Relaxed structures from a DFT study of Hf vacancy in HfSi2 (Cmcm)

They can include metastable forms and reference structures, such as a clean host or a free molecule. Learned potentials proposed many of the starting structures, and made any amorphous part.

A periodic cell (Hf35Si72), relaxed in r2SCAN:
107
Lattice="10.9682 0 0 -5.4841 7.2948 10.9243 5.4841 -7.2948 10.9243" pbc="T T T"
Si 1.828 -0.798 2.731
Si 5.479 -0.793 2.731
Si 9.145 -0.793 2.731
Hf 0.004 1.533 2.731
Hf 3.652 1.533 2.731
Hf 7.312 1.532 2.731
Hf 3.649 -1.572 4.546
Hf 10.975 -1.572 4.546
Hf 7.312 -1.546 4.557
Si 1.828 0.752 4.552
Si 5.482 0.756 4.553
Si 9.142 0.756 4.553
Si 7.312 -3.654 6.371
Si 3.653 -3.649 6.383
Si 10.971 -3.649 6.383
Si 1.828 -0.789 6.379
Si 5.48 -0.789 6.374
Si 9.144 -0.789 6.374
Hf 0.004 1.537 6.367
Hf 3.652 1.537 6.367
Hf 7.312 1.54 6.373
Si -1.824 3.647 6.362
Si 5.48 3.647 6.362
Si 1.828 3.654 6.358
Si 5.485 -3.645 8.194
Si 9.139 -3.645 8.194
Si 12.796 -3.638 8.2
Hf 3.662 -1.539 8.203
Hf 7.312 -1.534 8.211
Hf 10.962 -1.539 8.203
Si 1.828 0.778 8.198
Si 5.476 0.764 8.186
Si 9.148 0.765 8.186
Si 0.001 3.65 8.192
Si 3.655 3.65 8.192
Si 7.312 3.657 8.186
Hf 5.488 -5.758 10.019
Hf 9.136 -5.758 10.019
Hf 12.796 -5.754 10.013
Si 3.66 -3.648 10.023
Si 7.312 -3.641 10.028
Si 10.964 -3.648 10.023
Si 1.828 -0.779 10.016
Hf -0.006 1.533 10.022
Hf 3.662 1.533 10.022
Hf 7.312 1.546 9.985
Si -1.831 3.646 10.002
Si 1.828 3.641 10.015
Si 5.487 3.646 10.002
Si -3.656 6.506 10.006
Si -0.004 6.506 10.012
Si 3.66 6.506 10.012
Si 5.473 -0.701 10.055
Si 9.151 -0.701 10.055
Si 7.312 -6.542 11.834
Si 10.966 -6.538 11.833
Si 14.626 -6.538 11.833
Si 5.486 -3.64 11.841
Si 9.139 -3.64 11.841
Si 12.796 -3.638 11.835
Hf 3.654 -1.541 11.849
Hf 7.312 -1.526 11.828
Hf 10.971 -1.541 11.849
Si 1.828 0.759 11.835
Si 0.003 3.645 11.841
Si 3.653 3.645 11.841
Hf -1.835 5.723 11.839
Hf 1.828 5.748 11.829
Hf 5.491 5.723 11.839
Si 5.615 0.901 11.911
Si 9.01 0.902 11.911
Si 7.312 3.556 11.88
Si 3.656 -3.659 13.655
Si 10.968 -3.659 13.655
Si 7.312 -3.644 13.655
Si 1.828 -0.788 13.655
Si 5.517 -0.676 13.655
Si 9.107 -0.676 13.655
Hf 0.002 1.534 13.655
Hf 3.654 1.534 13.655
Si -1.876 3.559 13.655
Si 1.828 3.639 13.655
Si 5.532 3.559 13.655
Si 5.615 0.901 15.399
Si 9.01 0.902 15.399
Si 7.312 3.556 15.43
Si 5.486 -3.64 15.469
Si 9.139 -3.64 15.469
Si 12.796 -3.638 15.475
Hf 3.654 -1.541 15.46
Hf 7.312 -1.526 15.482
Hf 10.971 -1.541 15.46
Si 1.828 0.759 15.475
Si 0.003 3.645 15.469
Si 3.653 3.645 15.469
Si 1.828 -0.779 17.294
Si 5.473 -0.701 17.255
Si 9.151 -0.701 17.255
Hf -0.006 1.533 17.288
Hf 3.662 1.533 17.288
Hf 7.312 1.546 17.325
Hf 3.662 -1.539 19.107
Hf 7.312 -1.534 19.099
Hf 10.962 -1.539 19.107
Si 1.828 0.778 19.112
Si 5.476 0.765 19.124
Si 9.148 0.765 19.124

A periodic cell (Hf35Si72), relaxed in r2SCAN:
107
Lattice="10.9682 0 0 -5.4841 7.2948 10.9243 5.4841 -7.2948 10.9243" pbc="T T T"
Si 5.465 -0.838 2.73
Si 9.139 -0.849 2.729
Si 1.812 -0.544 2.729
Hf -0.01 1.544 2.729
Hf 3.651 1.543 2.729
Hf 7.307 1.515 2.73
Hf 3.593 -1.614 4.529
Si 5.471 0.729 4.544
Si 9.141 0.725 4.545
Hf 7.301 -1.564 4.559
Hf 10.989 -1.595 4.559
Si 1.821 0.841 4.592
Hf 7.315 1.522 6.343
Si -1.833 3.651 6.341
Si 1.821 3.654 6.345
Si 5.489 3.651 6.329
Si 3.681 -3.677 6.408
Si 7.318 -3.662 6.398
Si 1.809 -0.771 6.377
Si 5.459 -0.832 6.356
Si 9.148 -0.816 6.369
Hf -0.014 1.541 6.362
Hf 3.655 1.539 6.358
Si 10.95 -3.652 6.484
Si 5.473 0.734 8.148
Si 3.638 3.656 8.138
Si 7.309 3.651 8.14
Si 5.479 -3.648 8.21
Si 9.123 -3.639 8.245
Si 12.793 -3.644 8.243
Hf 3.638 -1.542 8.204
Hf 7.312 -1.541 8.199
Hf 10.971 -1.536 8.23
Si 9.162 0.749 8.168
Si 1.824 0.779 8.191
Si -0.005 3.647 8.173
Hf 7.33 1.486 9.893
Si 5.466 3.644 9.899
Hf 5.471 -5.754 10.022
Hf 9.139 -5.756 10.025
Hf 12.799 -5.773 10.041
Si 3.651 -3.644 10.042
Si 7.305 -3.641 10.039
Si 5.468 -0.757 10.014
Si 9.156 -0.728 10.047
Hf -0.001 1.518 10.022
Hf 3.671 1.537 9.966
Si -1.803 3.618 9.975
Si 1.834 3.633 9.985
Si -3.675 6.524 10.007
Si -0.025 6.463 10.028
Si 3.664 6.478 10.014
Si 10.973 -3.644 10.054
Si 1.812 -0.72 10.051
Si 7.214 3.459 11.6
Si 3.622 3.672 11.748
Si 10.955 -6.566 11.84
Si 14.625 -6.57 11.838
Si 7.306 -6.454 11.792
Si 5.474 -3.626 11.848
Si 9.143 -3.627 11.849
Si 12.79 -3.636 11.847
Hf 3.652 -1.534 11.832
Hf 7.306 -1.524 11.83
Si 5.553 0.809 11.807
Si 0.024 3.63 11.81
Hf 1.817 5.731 11.825
Hf 5.505 5.7 11.823
Hf 10.964 -1.534 11.872
Si 1.957 0.862 11.893
Si 9.021 0.868 11.882
Hf -1.892 5.681 11.854
Si 3.644 -3.653 13.654
Si 10.968 -3.66 13.654
Si 7.309 -3.637 13.654
Si 1.864 -0.698 13.654
Si 9.098 -0.676 13.654
Si 5.485 -0.583 13.654
Hf 0.028 1.508 13.654
Hf 5.185 2.692 13.652
Si -1.617 3.536 13.654
Si 2.012 3.531 13.654
Si 7.129 4.437 13.654
Hf 10.964 -1.534 15.435
Si 1.957 0.863 15.415
Si 9.021 0.868 15.425
Si 5.474 -3.626 15.459
Si 9.143 -3.627 15.458
Si 12.79 -3.636 15.461
Hf 3.652 -1.534 15.475
Hf 7.306 -1.524 15.478
Si 5.554 0.811 15.5
Si 0.024 3.63 15.497
Si 3.622 3.671 15.559
Si 7.212 3.457 15.706
Si 5.468 -0.756 17.294
Si 1.812 -0.72 17.256
Si 9.155 -0.728 17.26
Hf -0.002 1.518 17.286
Hf 3.671 1.537 17.342
Hf 7.331 1.486 17.415
Hf 3.638 -1.542 19.103
Hf 7.312 -1.541 19.108
Hf 10.971 -1.536 19.077
Si 9.162 0.749 19.139
Si 1.824 0.779 19.117
Si 5.473 0.734 19.16

A periodic cell (Hf35Si72), relaxed in r2SCAN:
107
Lattice="10.9682 0 0 -5.4841 7.2948 10.9243 5.4841 -7.2948 10.9243" pbc="T T T"
Si 1.845 -0.772 2.733
Si 5.491 -0.775 2.74
Si 9.134 -0.774 2.736
Hf 0.005 1.495 2.746
Hf 3.675 1.512 2.734
Hf 7.299 1.506 2.743
Hf 3.657 -1.564 4.553
Hf 7.317 -1.542 4.565
Hf 10.982 -1.514 4.564
Si 1.846 0.752 4.582
Si 5.489 0.767 4.574
Si 9.136 0.758 4.575
Si 7.319 -3.661 6.375
Si 3.667 -3.647 6.39
Si 10.981 -3.634 6.371
Si 1.855 -0.81 6.407
Si 5.487 -0.783 6.388
Si 9.142 -0.796 6.389
Hf 0.002 1.5 6.409
Hf 3.676 1.53 6.396
Hf 7.317 1.54 6.401
Si -1.825 3.639 6.364
Si 1.846 3.628 6.366
Si 5.491 3.65 6.368
Si 5.497 -3.66 8.19
Si 9.151 -3.648 8.171
Si 12.804 -3.633 8.186
Hf 7.307 -1.551 8.202
Hf 10.967 -1.528 8.217
Si 5.494 0.717 8.243
Si 9.154 0.701 8.238
Si 1.848 0.783 8.217
Si 0.007 3.645 8.192
Si 3.659 3.656 8.196
Si 7.33 3.667 8.194
Hf 3.702 -1.533 8.252
Si 5.486 3.741 9.94
Hf 5.498 -5.78 9.997
Hf 12.801 -5.752 9.996
Hf 9.141 -5.731 10.008
Si 3.66 -3.664 10.012
Si 10.976 -3.647 10.016
Si 1.84 -0.765 10.025
Hf -0.003 1.54 10.039
Hf 3.682 1.566 10.045
Hf 7.324 1.589 9.994
Si 1.822 3.647 10.002
Si -1.8 3.665 9.996
Si -3.638 6.543 9.979
Si 0.005 6.528 9.987
Si 3.652 6.537 9.986
Si 7.325 -3.582 10.06
Si 9.037 -0.835 10.113
Si 5.609 -0.677 10.201
Si 7.329 -6.522 11.827
Si 10.975 -6.519 11.821
Si 14.618 -6.52 11.825
Si 5.51 -3.746 11.771
Si 9.112 -3.583 11.83
Si 12.795 -3.648 11.82
Hf 3.662 -1.586 11.836
Hf 10.98 -1.542 11.844
Si 1.852 0.779 11.837
Si 0.01 3.672 11.842
Si 3.594 3.744 11.831
Hf -1.809 5.783 11.827
Hf 1.815 5.789 11.818
Hf 5.489 5.799 11.815
Si 9.026 0.801 11.893
Si 5.571 2.158 11.915
Si 7.396 3.737 11.85
Hf 6.467 0.002 12.744
Si 7.395 -3.738 13.634
Si 10.977 -3.672 13.643
Si 5.573 -2.156 13.568
Si 1.853 -0.78 13.648
Si 9.025 -0.801 13.592
Hf 0.012 1.543 13.641
Hf 3.662 1.586 13.649
Si 3.594 -3.744 13.654
Si -1.857 3.583 13.655
Si 1.827 3.648 13.665
Si 5.51 3.745 13.715
Si 5.608 0.678 15.285
Hf 3.682 -1.565 15.44
Hf 10.965 -1.54 15.446
Si 9.036 0.836 15.372
Si 7.325 3.582 15.425
Si 5.486 -3.741 15.544
Si 9.168 -3.664 15.488
Si 12.79 -3.647 15.483
Hf 7.323 -1.588 15.492
Si 1.84 0.765 15.46
Si 0.008 3.647 15.469
Si 3.659 3.664 15.473
Si 5.494 -0.717 17.242
Si 9.154 -0.7 17.246
Hf 3.702 1.533 17.233
Si 1.848 -0.783 17.268
Hf -0.001 1.528 17.268
Hf 7.307 1.551 17.284
Hf 3.676 -1.53 19.088
Hf 7.317 -1.54 19.084
Hf 10.971 -1.5 19.076
Si 1.855 0.81 19.078
Si 5.487 0.783 19.097
Si 9.142 0.796 19.096

A periodic cell (Hf35Si72), relaxed in r2SCAN:
107
Lattice="10.9682 0 0 -5.4841 7.2948 10.9243 5.4841 -7.2948 10.9243" pbc="T T T"
Si 1.826 -0.767 2.698
Si 5.489 -0.767 2.698
Si 9.141 -0.79 2.699
Hf 0.001 1.548 2.696
Hf 3.657 1.522 2.674
Hf 7.313 1.548 2.696
Hf 3.657 -1.514 4.535
Hf 7.296 -1.55 4.514
Hf 10.987 -1.55 4.514
Si 1.829 0.785 4.529
Si 5.485 0.785 4.53
Si 9.141 0.761 4.516
Si 9.141 -0.783 6.335
Hf 3.657 1.662 6.342
Si 1.585 3.626 6.32
Si 5.729 3.626 6.32
Si -1.827 3.681 6.321
Si 3.657 -3.617 6.362
Si 7.321 -3.618 6.356
Si 10.962 -3.618 6.356
Si 1.833 -0.746 6.36
Si 5.482 -0.746 6.36
Hf -0.027 1.534 6.351
Hf 7.341 1.534 6.351
Si 5.489 -3.587 8.177
Si 9.141 -3.615 8.16
Si 12.793 -3.587 8.177
Hf 3.657 -1.485 8.186
Hf 7.317 -1.495 8.186
Hf 10.965 -1.495 8.186
Si 1.834 0.816 8.178
Si 5.48 0.816 8.178
Si 9.141 0.761 8.178
Si -0.03 3.686 8.201
Si 7.344 3.686 8.201
Si 3.657 3.619 8.396
Hf 5.492 -5.732 9.992
Hf 9.141 -5.737 9.99
Hf 12.791 -5.732 9.992
Si 3.657 -3.616 9.983
Si 7.317 -3.615 9.99
Si 10.966 -3.615 9.99
Si 1.837 -0.677 10.028
Si 5.477 -0.677 10.028
Hf 3.657 1.54 10.047
Hf -0.021 1.571 10.001
Hf 7.335 1.571 10
Si -1.827 3.68 10
Si 1.787 3.68 10.011
Si 5.527 3.68 10.011
Si -3.658 6.513 9.97
Si 0.004 6.513 9.97
Si 3.657 6.523 9.98
Si 9.141 -0.645 10.059
Si 7.308 -6.519 11.796
Si 10.975 -6.519 11.796
Si 14.625 -6.512 11.802
Si 5.47 -3.61 11.783
Si 9.141 -3.626 11.782
Si 12.812 -3.61 11.783
Hf 3.657 -1.509 11.822
Hf 7.313 -1.525 11.785
Hf 10.969 -1.525 11.785
Si 0.029 3.615 11.848
Si 7.286 3.615 11.848
Si 3.657 3.676 11.844
Hf -1.827 5.753 11.808
Hf 1.828 5.771 11.799
Hf 5.487 5.771 11.799
Si 1.691 0.897 11.896
Si 5.623 0.897 11.896
Si 9.141 0.995 12.047
Si 3.657 -3.641 13.586
Si 7.277 -3.64 13.579
Si 11.005 -3.64 13.579
Si 9.141 -0.755 13.588
Si 1.795 -0.696 13.62
Si 5.519 -0.696 13.62
Hf 3.657 1.547 13.643
Si 1.797 3.598 13.618
Si 5.518 3.598 13.618
Si -1.827 3.678 13.566
Hf 9.141 1.485 14.947
Si 9.141 -3.673 15.189
Si 1.647 0.901 15.346
Si 5.667 0.901 15.346
Si 5.447 -3.615 15.396
Si 12.835 -3.615 15.396
Hf 3.657 -1.513 15.407
Hf 7.31 -1.531 15.434
Hf 10.973 -1.531 15.434
Si -0.019 3.605 15.41
Si 7.334 3.605 15.41
Si 3.657 3.675 15.431
Si 9.141 -0.243 17.014
Si 1.843 -0.669 17.221
Si 5.471 -0.669 17.221
Hf 3.657 1.555 17.231
Si 9.141 -2.574 17.251
Hf 0.059 1.595 17.367
Hf 7.255 1.595 17.367
Hf 7.329 -1.504 19.033
Hf 10.953 -1.504 19.033
Hf 3.657 -1.508 19.067
Si 1.856 0.804 19.102
Si 5.458 0.804 19.102
Si 9.141 0.809 19.13
